Relaxed structures: Pnma SrCaGe(001) on Cmcm Ta3N5(001)

2 cells of SrCaGe(001) on 4 of Ta3N5(001), with [100] along [100]; the film is strained by +4.0% and −4.2% in the plane and −0.1% along its normal. The learned potential PET-MAD placed the film on the substrate, for up to three pairs of terminations. DFT then relaxed up to 6 Å on each side of the interface, with the rest of the substrate held and the rest of the film rigid, and the same atoms of each slab alone.

The interface (20 Ca, 20 Ge, 100 N, 20 Sr and 60 Ta atoms), relaxed in r2SCAN+rVV10:
220
Lattice="-7.7481 0 0 0 -10.2404 0 0 0 60.48" pbc="T T F"
N -5.814 -8.221 6.607
N -1.94 -8.221 6.607
N -3.877 -3.101 6.607
N -0.003 -3.101 6.607
Ta -3.877 -8.779 6.873
Ta -0.003 -8.779 6.873
Ta -5.814 -3.659 6.873
Ta -1.94 -3.659 6.873
N -5.813 -5.424 7.33
N -1.939 -5.424 7.33
N -3.876 -0.303 7.33
N -0.002 -0.303 7.33
Ta -5.812 -7 8.433
Ta -1.938 -7 8.433
Ta -3.875 -1.879 8.433
Ta -0.001 -1.879 8.433
N -3.875 -7.733 8.542
N -0.001 -7.733 8.542
N -5.812 -2.613 8.542
N -1.938 -2.613 8.542
N -5.809 -5.583 9.941
N -1.935 -5.583 9.941
N -7.746 -0.463 9.941
N -3.873 -0.463 9.941
N -5.812 -8.254 10.344
N -1.938 -8.254 10.344
N -3.875 -3.133 10.344
N -0.001 -3.133 10.344
Ta -7.745 -8.86 10.542
Ta -3.872 -8.86 10.542
Ta -5.809 -3.74 10.542
Ta -1.935 -3.74 10.542
Ta -5.811 -6.489 11.754
Ta -1.937 -6.489 11.754
Ta -3.874 -1.369 11.754
Ta 0 -1.369 11.754
N -3.874 -7.083 11.894
N 0 -7.083 11.894
N -5.811 -1.963 11.894
N -1.937 -1.963 11.894
N -3.874 -9.759 12.362
N 0 -9.759 12.362
N -5.811 -4.639 12.362
N -1.937 -4.639 12.362
Ta -3.874 -8.224 13.706
Ta 0 -8.224 13.706
N -5.811 -7.547 13.706
N -1.937 -7.547 13.706
Ta -5.811 -3.104 13.706
Ta -1.937 -3.104 13.706
N -3.874 -2.426 13.706
N 0 -2.426 13.706
N -3.874 -9.759 15.05
N 0 -9.759 15.05
N -5.811 -4.639 15.05
N -1.937 -4.639 15.05
N -3.874 -7.083 15.517
N 0 -7.083 15.517
N -5.811 -1.963 15.517
N -1.937 -1.963 15.517
Ta -5.811 -6.489 15.657
Ta -1.937 -6.489 15.657
Ta -3.874 -1.369 15.657
Ta 0 -1.369 15.657
Ta -3.874 -8.872 16.89
Ta 0 -8.872 16.89
Ta -5.811 -3.752 16.89
Ta -1.937 -3.752 16.89
N -5.811 -8.278 17.03
N -1.937 -8.278 17.03
N -3.874 -3.158 17.03
N 0 -3.158 17.03
N -5.811 -5.602 17.498
N -1.937 -5.602 17.498
N -3.874 -0.482 17.498
N 0 -0.482 17.498
N -3.874 -7.814 18.842
N 0 -7.814 18.842
Ta -5.811 -7.136 18.842
Ta -1.937 -7.136 18.842
N -5.811 -2.694 18.842
N -1.937 -2.694 18.842
Ta -3.874 -2.016 18.842
Ta 0 -2.016 18.842
N -5.811 -5.602 20.186
N -1.937 -5.602 20.186
N -3.874 -0.482 20.186
N 0 -0.482 20.186
N -5.811 -8.278 20.653
N -1.937 -8.278 20.653
N -3.874 -3.158 20.653
N 0 -3.158 20.653
Ta -3.874 -8.872 20.793
Ta 0 -8.872 20.793
Ta -5.811 -3.752 20.793
Ta -1.937 -3.752 20.793
Ta -5.811 -6.489 22.026
Ta -1.937 -6.489 22.026
Ta -3.874 -1.369 22.026
Ta 0 -1.369 22.026
N -3.874 -7.083 22.166
N 0 -7.083 22.166
N -5.811 -1.963 22.166
N -1.937 -1.963 22.166
N -3.874 -9.759 22.634
N 0 -9.759 22.634
N -5.811 -4.639 22.634
N -1.937 -4.639 22.634
Ta -3.874 -8.224 23.978
Ta 0 -8.224 23.978
N -5.811 -7.547 23.978
N -1.937 -7.547 23.978
Ta -5.811 -3.104 23.978
Ta -1.937 -3.104 23.978
N -3.874 -2.426 23.978
N 0 -2.426 23.978
N -3.874 -9.759 25.322
N 0 -9.759 25.322
N -5.811 -4.639 25.322
N -1.937 -4.639 25.322
N -3.874 -7.083 25.789
N 0 -7.083 25.789
N -5.811 -1.963 25.789
N -1.937 -1.963 25.789
Ta -5.811 -6.489 25.929
Ta -1.937 -6.489 25.929
Ta -3.874 -1.369 25.929
Ta 0 -1.369 25.929
Ta -7.739 -8.767 27.058
Ta -1.937 -3.733 27.148
Ta -3.886 -8.88 27.152
N -5.796 -8.276 27.222
N -1.965 -8.278 27.225
Ta -5.797 -3.739 27.152
N -3.865 -3.173 27.25
N -7.744 -3.073 27.292
N -5.812 -5.581 27.828
N -1.94 -5.589 27.78
N -3.857 -0.499 27.785
N -0.007 -0.323 28.065
N -0.009 -7.608 28.855
N -3.896 -7.797 29.091
Ta -1.962 -7.116 29.108
N -1.945 -2.798 29.107
N -5.776 -2.708 29.058
Ta -5.832 -7.118 29.218
Ta -3.86 -2.034 29.18
Ta -0.004 -2.234 29.34
Ta -0.019 -9.5 29.882
N -6.01 -8.871 30.537
N -1.782 -8.833 30.512
N -3.912 -0.676 30.603
N -2.01 -5.97 30.701
Ta -5.73 -4.114 30.654
Ta -3.853 -9.051 30.776
N -5.76 -6.003 30.805
Ta -1.968 -4.121 30.806
N -3.843 -3.428 30.822
N -0.019 -0.947 30.803
N -7.709 -3.673 30.863
Ca -5.923 -0.612 32.144
Sr -1.97 -1.046 32.355
Sr -1.001 -7.354 32.493
Ge -4.329 -3.394 32.913
Ca -5.105 -6.389 33.141
Ca -7.354 -3.663 33.338
Ge -3.783 -8.914 33.358
Ge -7.62 -1.097 34.853
Ge -7.533 -6.098 35.034
Ca -4.611 -1.102 35.017
Sr -2.293 -4.118 35.518
Sr -1.904 -8.769 35.808
Sr -5.811 -8.472 36.566
Sr -5.93 -3.891 36.881
Ge -3.692 -6.249 37.676
Ge -3.692 -1.129 37.676
Ca -0.675 -6.268 37.879
Ca -0.675 -1.148 37.879
Ca -3.04 -8.803 39.292
Ca -3.04 -3.683 39.292
Ge -0.021 -8.825 39.494
Ge -0.021 -3.704 39.494
Sr -5.603 -6.244 40.24
Sr -5.603 -1.124 40.24
Sr -1.725 -6.24 41.482
Sr -1.725 -1.12 41.482
Ge -3.892 -8.822 42.232
Ge -3.892 -3.701 42.232
Ca -6.91 -8.807 42.431
Ca -6.91 -3.687 42.431
Ca -4.55 -6.271 43.847
Ca -4.55 -1.15 43.847
Ge -7.568 -6.252 44.047
Ge -7.568 -1.132 44.047
Sr -1.988 -8.83 44.798
Sr -1.988 -3.71 44.798
Sr -5.863 -8.828 46.037
Sr -5.863 -3.707 46.037
Ge -3.692 -6.249 46.786
Ge -3.692 -1.129 46.786
Ca -0.675 -6.268 46.989
Ca -0.675 -1.148 46.989
Ca -3.04 -8.803 48.402
Ca -3.04 -3.683 48.402
Ge -0.021 -8.825 48.604
Ge -0.021 -3.704 48.604
Sr -5.653 -6.251 49.361
Sr -5.653 -1.131 49.361
Sr -1.792 -6.245 50.578
Sr -1.792 -1.125 50.578
Ge -3.831 -8.814 51.439
Ge -3.831 -3.694 51.439
Ca -6.843 -8.81 51.539
Ca -6.843 -3.69 51.539
Ge -7.659 -6.252 52.998
Ca -4.753 -6.252 53.023
Ge -7.659 -1.132 52.998
Ca -4.753 -1.131 53.023
Sr -1.586 -8.813 53.863
Sr -1.586 -3.693 53.863

The strained slab of Pnma SrCaGe(001) alone (20 Ca, 20 Ge and 20 Sr atoms), relaxed in r2SCAN+rVV10:
60
Lattice="-7.7481 0 0 0 -10.2404 0 0 0 34.56" pbc="T T F"
Sr -2.093 -6.196 6.561
Sr -2.093 -1.076 6.563
Ca -6.667 -8.761 7.4
Ge -3.743 -8.756 7.422
Ca -6.668 -3.635 7.401
Ge -3.744 -3.635 7.421
Ca -4.57 -6.196 8.89
Ca -4.566 -1.076 8.891
Ge -7.584 -6.198 8.973
Ge -7.582 -1.077 8.974
Sr -1.861 -8.759 9.842
Sr -1.863 -3.647 9.843
Sr -5.766 -8.753 11.066
Sr -5.766 -3.631 11.067
Ge -3.644 -6.182 11.817
Ge -3.644 -1.062 11.817
Ca -0.627 -6.201 12.021
Ca -0.627 -1.081 12.021
Ca -2.992 -8.736 13.434
Ca -2.992 -3.616 13.434
Ge -7.72 -8.758 13.635
Ge -7.72 -3.637 13.635
Sr -5.554 -6.177 14.382
Sr -5.554 -1.057 14.382
Sr -1.677 -6.173 15.623
Sr -1.677 -1.053 15.623
Ge -3.844 -8.754 16.374
Ge -3.844 -3.634 16.374
Ca -6.861 -8.74 16.573
Ca -6.861 -3.62 16.573
Ca -4.502 -6.203 17.989
Ca -4.502 -1.083 17.989
Ge -7.52 -6.185 18.189
Ge -7.52 -1.065 18.189
Sr -1.94 -8.763 18.94
Sr -1.94 -3.643 18.94
Sr -5.815 -8.761 20.178
Sr -5.815 -3.64 20.178
Ge -3.644 -6.182 20.927
Ge -3.644 -1.062 20.927
Ca -0.627 -6.201 21.131
Ca -0.627 -1.081 21.131
Ca -2.992 -8.736 22.543
Ca -2.992 -3.616 22.543
Ge -7.72 -8.758 22.745
Ge -7.72 -3.637 22.745
Sr -5.604 -6.184 23.502
Sr -5.604 -1.064 23.502
Sr -1.744 -6.178 24.72
Sr -1.744 -1.057 24.72
Ge -3.783 -8.747 25.58
Ge -3.783 -3.627 25.58
Ca -6.794 -8.743 25.681
Ca -6.794 -3.623 25.681
Ge -7.611 -6.185 27.14
Ge -7.611 -1.065 27.14
Ca -4.705 -6.185 27.165
Ca -4.705 -1.064 27.165
Sr -1.537 -8.746 28.005
Sr -1.537 -3.626 28.005
